Relaxed structures: I41/amd ThCl4(001) on F-43m YNiSb(100)

1 cell of ThCl4(001) on 4 of YNiSb(100), with [100] along [01-1]; the film is strained by +5.0% and +5.0% in the plane and −4.8% along its normal. The learned potential PET-MAD placed the film on the substrate, for up to three pairs of terminations. DFT then relaxed up to 6 Å on each side of the interface, with the rest of the substrate held and the rest of the film rigid, and the same atoms of each slab alone.

The interface (40 Cl, 28 Ni, 28 Sb, 10 Th and 28 Y atoms), relaxed in r2SCAN+rVV10:
134
Lattice="0 8.9265 0 -8.9265 0 0 0 0 53.76" pbc="T T F"
Ni -6.694 0.003 7.072
Ni -2.23 4.466 7.072
Sb -6.697 2.225 8.207
Sb -2.235 2.242 8.209
Sb -6.698 6.705 8.209
Sb -2.234 6.688 8.207
Y -4.38 0.003 8.254
Y -0.087 0.003 8.254
Y -8.843 4.466 8.254
Y -4.55 4.467 8.254
Ni -4.463 2.234 9.825
Ni 0 2.235 9.824
Ni -4.463 6.698 9.824
Ni 0 6.698 9.825
Sb -4.457 -0.001 11.389
Sb -0.01 0.001 11.389
Y -6.695 2.225 11.386
Y -2.234 2.239 11.386
Sb -8.921 4.463 11.389
Sb -4.474 4.464 11.389
Y -6.697 6.702 11.386
Y -2.232 6.688 11.386
Ni -6.695 0 12.954
Ni -2.232 0 12.954
Ni -6.695 4.463 12.954
Ni -2.232 4.463 12.954
Y -4.463 0 14.532
Y 0 0 14.532
Sb -6.695 2.232 14.532
Sb -2.232 2.232 14.532
Y -4.463 4.463 14.532
Y 0 4.463 14.532
Sb -6.695 6.695 14.532
Sb -2.232 6.695 14.532
Ni -4.463 2.232 16.11
Ni 0 2.232 16.11
Ni -4.463 6.695 16.11
Ni 0 6.695 16.11
Sb -4.463 0 17.688
Sb 0 0 17.688
Y -6.695 2.232 17.688
Y -2.232 2.232 17.688
Sb -4.463 4.463 17.688
Sb 0 4.463 17.688
Y -6.695 6.695 17.688
Y -2.232 6.695 17.688
Ni -6.695 0 19.266
Ni -2.232 0 19.266
Ni -6.695 4.463 19.266
Ni -2.232 4.463 19.266
Y -4.463 0 20.844
Y 0 0 20.844
Sb -6.695 2.232 20.844
Sb -2.232 2.232 20.844
Y -4.463 4.463 20.844
Y 0 4.463 20.844
Sb -6.695 6.695 20.844
Sb -2.232 6.695 20.844
Ni -4.463 2.232 22.422
Ni 0 2.232 22.422
Ni -4.463 6.695 22.422
Ni 0 6.695 22.422
Sb -4.463 0.014 24.005
Y -6.705 2.246 24.001
Y -2.218 2.24 23.964
Sb -8.921 4.484 24.04
Sb -4.462 4.459 24.032
Y -6.684 6.695 23.983
Y -2.237 6.691 23.975
Sb -8.923 8.914 23.996
Ni -6.696 0.025 25.548
Ni -6.697 4.458 25.592
Ni -2.218 4.489 25.593
Ni -2.232 8.907 25.552
Sb -2.127 2.229 27.027
Sb -6.653 6.731 27.097
Sb -2.344 6.69 27.132
Y -4.461 0.165 27.168
Sb -6.758 2.236 27.187
Y -4.458 4.287 27.228
Y -8.905 8.863 27.151
Y -8.898 4.573 27.288
Ni -0.039 2.145 28.528
Ni -4.5 6.631 28.549
Cl -3.221 0.197 29.754
Cl -3.419 3.677 29.852
Cl -0.043 5.199 30.026
Th -2.501 6.325 30.413
Cl -5.174 6.42 30.65
Cl -0.234 1.711 30.715
Cl -5.558 1.783 31.507
Th -2.658 1.891 31.935
Cl -2.208 8.138 32.621
Cl -2.317 4.509 32.704
Cl -6.854 4.582 33.225
Cl -6.936 8.022 33.239
Th -6.8 1.846 33.933
Cl -0.576 1.875 34.094
Cl -4.088 1.829 34.414
Cl -4.061 6.314 35.016
Cl -0.612 6.314 35.018
Th -6.8 6.314 35.602
Cl -6.804 0.125 36.187
Cl -6.805 3.575 36.187
Cl -2.341 0.125 36.801
Cl -2.341 3.574 36.798
Th -2.337 6.313 37.385
Cl -8.524 6.313 37.97
Cl -5.076 6.312 37.969
Cl -8.524 1.85 38.582
Cl -5.075 1.85 38.584
Th -2.337 1.851 39.167
Cl -2.341 4.588 39.752
Cl -2.342 8.039 39.752
Cl -6.804 4.589 40.366
Cl -6.804 8.038 40.363
Th -6.8 1.85 40.951
Cl -4.06 1.849 41.535
Cl -0.612 1.849 41.535
Cl -4.105 6.315 42.105
Cl -0.571 6.314 42.105
Th -6.801 6.314 42.752
Cl -6.803 0.152 43.36
Cl -6.809 3.535 43.352
Cl -2.342 3.7 43.559
Cl -2.333 8.923 43.56
Th -2.337 6.311 44.465
Cl -8.508 6.313 45.112
Cl -5.094 6.311 45.111
Th -2.346 1.849 45.63
Cl -4.798 1.85 46.331
Cl -8.821 1.857 46.337
Cl -2.343 4.542 46.686
Cl -2.346 8.076 46.684

The strained slab of I41/amd ThCl4(001) alone (40 Cl and 10 Th atoms), relaxed in r2SCAN+rVV10:
50
Lattice="0 8.9265 0 -8.9265 0 0 0 0 30.24" pbc="T T F"
Cl -2.33 0.076 6.732
Cl -2.331 3.635 6.732
Cl -8.793 6.321 7.07
Cl -4.796 6.32 7.075
Th -2.33 6.319 7.748
Cl -8.505 1.856 8.288
Cl -5.077 1.855 8.289
Th -2.328 1.855 8.92
Cl -2.326 4.475 9.842
Cl -2.328 8.163 9.842
Cl -6.79 4.62 10.05
Cl -6.791 8.017 10.051
Th -6.792 1.857 10.635
Cl -4.103 1.856 11.289
Cl -0.555 1.855 11.289
Cl -4.051 6.32 11.861
Cl -0.602 6.32 11.863
Th -6.79 6.321 12.447
Cl -6.794 0.132 13.032
Cl -6.795 3.582 13.032
Cl -2.331 0.132 13.646
Cl -2.331 3.581 13.643
Th -2.327 6.32 14.231
Cl -8.514 6.319 14.815
Cl -5.066 6.319 14.815
Cl -8.514 1.857 15.427
Cl -5.065 1.857 15.429
Th -2.326 1.857 16.012
Cl -2.331 4.595 16.598
Cl -2.332 8.045 16.598
Cl -6.794 4.595 17.212
Cl -6.794 8.044 17.209
Th -6.79 1.857 17.796
Cl -4.05 1.856 18.381
Cl -0.602 1.856 18.38
Cl -4.095 6.321 18.95
Cl -0.561 6.321 18.95
Th -6.791 6.32 19.598
Cl -6.793 0.159 20.205
Cl -6.799 3.542 20.198
Cl -2.323 0.003 20.406
Cl -2.332 3.707 20.404
Th -2.326 6.318 21.31
Cl -8.498 6.32 21.957
Cl -5.084 6.318 21.956
Th -2.336 1.855 22.476
Cl -8.811 1.864 23.182
Cl -4.788 1.856 23.176
Cl -2.333 4.549 23.531
Cl -2.336 8.083 23.529
